Relaxed surfaces of RhSc3O6 (Ia-3)

Miller indices refer to the conventional cell with roughly a = 9.7 Å. A slab's termination, or an adsorbate's site, needn't be the most stable one. Unless it was free, the lattice is the bulk crystal's, which may come from another functional.

A (111) slab (96 O, 16 Rh and 48 Sc atoms), relaxed in r2SCAN+rVV10:
160
Lattice="13.7705 0 0 6.8853 11.9256 0 0 0 25.3097" pbc="T T F"
O 13.776 1.868 7.465
O 8.5 10.987 7.465
O 19.036 10.996 7.465
O 3.504 1.772 7.752
O 10.483 2.149 7.752
O 6.668 8.005 7.752
O 6.716 1.997 7.909
O 8.684 4.818 7.909
O 11.861 4.782 7.921
O 5.257 5.111 7.909
O 17.469 7.881 7.921
O 11.981 11.188 7.921
Sc 8.637 2.756 8.245
Sc 4.954 3.068 8.245
Sc 7.065 6.102 8.245
Sc 10.713 0.185 8.342
Sc 1.689 2.555 8.342
Sc 8.254 9.185 8.342
Rh 0 0 8.408
Rh 6.865 0.035 8.513
Sc 12.285 2.842 8.458
Rh 10.308 5.928 8.513
Rh 3.483 5.963 8.513
Sc 18.938 9.218 8.458
Sc 10.089 11.792 8.458
Sc 13.405 5.755 8.788
Sc 15.854 8.732 8.788
Sc 12.052 9.364 8.788
O 15.264 6.704 8.874
O 11.944 7.281 8.874
O 14.104 9.867 8.874
O 8.752 0.715 9.061
O 3.128 3.988 9.061
O 8.775 7.222 9.061
O 14.083 3.868 9.237
O 10.079 9.721 9.237
O 17.15 10.262 9.237
O 1.568 0.903 9.451
O 12.204 0.906 9.451
O 6.883 10.116 9.451
O 5.353 2.979 10.252
O 8.514 3.146 10.252
O 6.789 5.8 10.252
O 6.613 0.058 10.473
O 10.414 5.698 10.473
O 3.629 6.17 10.473
O 11.932 3.296 10.647
O 18.721 8.685 10.647
O 10.659 11.87 10.647
O 13.45 5.979 10.814
O 15.638 8.659 10.814
O 12.224 9.214 10.814
Sc 8.39 1.155 11.026
Sc 3.691 4.082 11.026
Sc 8.575 6.688 11.026
Sc 15.433 6.599 11.08
Sc 11.769 7.186 11.08
Sc 14.11 10.066 11.08
Rh 6.885 3.975 11.235
Rh 13.77 3.96 11.271
Rh 10.315 9.946 11.271
Rh 17.226 9.945 11.271
Sc 1.999 0.773 11.441
Sc 5.136 1.254 11.42
Sc 12.102 1.344 11.441
Sc 10.117 3.821 11.42
Sc 5.403 6.851 11.42
Sc 6.556 9.808 11.441
O 14.073 1.971 11.728
O 8.441 10.678 11.728
O 18.797 11.202 11.728
O 15.651 4.678 11.88
O 9.997 7.958 11.88
O 15.664 11.215 11.88
O 10.106 1.78 11.972
O 3.374 2.283 11.972
O 7.176 7.862 11.972
O 6.938 2.135 12.219
O 5.265 4.85 12.219
O 8.453 4.941 12.219
O 12.203 6.985 13.09
O 15.391 7.076 13.09
O 13.718 9.791 13.09
O 13.48 4.064 13.337
O 17.282 9.642 13.337
O 10.55 10.145 13.337
O 4.991 0.711 13.43
O 10.659 3.967 13.43
O 5.005 7.247 13.43
O 1.858 0.723 13.582
O 12.215 1.248 13.582
O 6.583 9.955 13.582
Sc 14.1 2.117 13.869
Sc 15.253 5.075 13.89
Sc 10.539 8.104 13.89
Sc 8.554 10.581 13.869
Sc 15.52 10.672 13.89
Sc 18.657 11.152 13.869
Rh 3.429 1.98 14.038
Rh 10.341 1.98 14.038
Rh 6.886 7.965 14.038
Rh 13.771 7.95 14.075
Sc 6.546 1.86 14.229
Sc 8.887 4.739 14.229
Sc 5.223 5.327 14.229
Sc 12.081 5.237 14.284
Sc 16.965 7.844 14.284
Sc 12.266 10.77 14.284
O 8.432 2.712 14.495
O 5.018 3.267 14.495
O 7.206 5.947 14.495
O 9.997 0.055 14.662
O 1.935 3.24 14.662
O 8.724 8.63 14.662
O 17.027 5.756 14.836
O 10.242 6.227 14.836
O 14.043 11.868 14.836
O 13.867 6.126 15.057
O 12.142 8.779 15.057
O 15.303 8.946 15.057
O 13.772 1.81 15.859
O 8.452 11.019 15.859
O 19.088 11.022 15.859
O 3.506 1.664 16.073
O 10.577 2.204 16.073
O 6.573 8.058 16.073
O 11.881 4.703 16.249
O 17.527 7.937 16.249
O 11.903 11.21 16.249
O 6.552 2.059 16.435
O 8.712 4.645 16.435
O 5.392 5.222 16.435
Sc 8.604 2.562 16.521
Sc 4.802 3.194 16.521
Sc 7.25 6.17 16.521
Rh 10.348 5.997 16.797
Rh 17.173 5.963 16.797
Rh 13.79 11.891 16.797
Rh 0 0 16.902
Sc 10.567 0.134 16.852
Sc 1.718 2.707 16.852
Sc 8.371 9.084 16.852
Sc 12.402 2.74 16.968
Sc 18.967 9.37 16.968
Sc 9.943 11.741 16.968
Sc 13.591 5.824 17.065
Sc 15.702 8.858 17.065
Sc 12.019 9.169 17.065
O 8.675 0.738 17.389
O 3.187 4.044 17.389
O 15.399 6.814 17.401
O 8.794 7.144 17.389
O 11.972 7.108 17.401
O 13.94 9.929 17.401
O 13.988 3.921 17.558
O 10.172 9.777 17.558
O 17.151 10.153 17.558
O 1.62 0.929 17.845
O 12.155 0.938 17.845
O 6.88 10.058 17.845

A (110) slab (48 O, 8 Rh and 24 Sc atoms), relaxed in r2SCAN+rVV10 with the first 33 atoms held:
80
Lattice="8.4327 0 0 -2.8109 7.9504 0 0 0 27.5186" pbc="T T F"
O -0.417 2.145 11.136
Rh 4.216 0 11.207
Rh -1.405 3.975 11.207
O 6.039 5.805 11.278
O 6.271 0.1 11.521
Sc 1.614 1.84 11.462
O 3.741 2.011 11.45
Sc -1.197 6.809 12.673
O 6.039 2.999 12.756
O -0.417 4.829 12.827
O 3.741 5.168 12.786
Sc 7.235 1.288 12.928
Sc 1.614 5.263 12.928
O 1.881 3.204 13.029
O 0.814 0.73 13.1
O 0.814 7.237 13.071
Sc 4.008 3.129 13.183
O 3.625 7.933 14.335
Sc 6.819 4.122 14.395
O -2.162 6.185 14.406
O 3.46 1.666 14.579
Rh 1.405 1.988 14.65
Rh 4.216 5.963 14.65
O -0.649 2.31 14.72
O 2.162 5.74 14.893
Sc 1.614 7.803 14.905
O 4.807 3.992 14.964
Sc 7.235 0.847 16.116
O 1.996 3.245 16.199
O -0.814 4.688 16.229
O 0.93 0.771 16.27
Sc 4.008 2.687 16.371
Sc -1.614 6.662 16.371
O 0.834 3.891 7.487
O 3.504 2.179 7.568
Sc 3.878 0.193 7.718
O 6.109 5.397 7.783
O 2.204 6.464 7.77
Rh 1.423 2.003 7.933
Rh 4.206 5.978 7.892
O -0.601 1.809 8.073
Sc -1.098 3.816 8.086
O -0.825 7.931 8.065
Sc 1.608 4.93 9.058
O 3.71 4.798 9.349
O 4.786 7.199 9.301
O 4.798 0.737 9.394
Sc -1.624 6.619 9.386
Sc 4.036 2.713 9.458
O 6.033 3.118 9.628
Sc 6.842 1.187 9.709
O 1.91 2.864 9.65
O -0.391 4.943 9.655
O -0.656 7.845 10.873
O 1.887 5.934 10.952
Sc 3.991 6.136 11.01
O 4.684 6.744 16.541
O 0.406 7.082 16.457
O 5.188 0.963 16.561
Sc 1.185 5.124 16.591
O 7.516 2.012 17.787
Sc 1.226 2.155 17.848
O 5.032 3.882 17.784
O 2.395 6.171 18.019
Rh 4.191 0.034 18.139
Rh -1.373 3.985 18.115
O 3.242 1.859 18.167
O -1.84 5.999 18.335
O 0.668 4.107 18.465
Sc 4.432 5.845 18.468
Sc 4.554 2.891 19.495
O 5.253 0.955 19.553
O 0.915 1.253 19.641
Sc 7.211 1.322 19.672
Sc 1.631 5.362 19.657
O 0.448 6.977 19.826
Sc -1.541 7.308 19.824
O 3.434 4.549 19.919
O 4.835 7.225 19.873
O 6.526 3.269 19.987
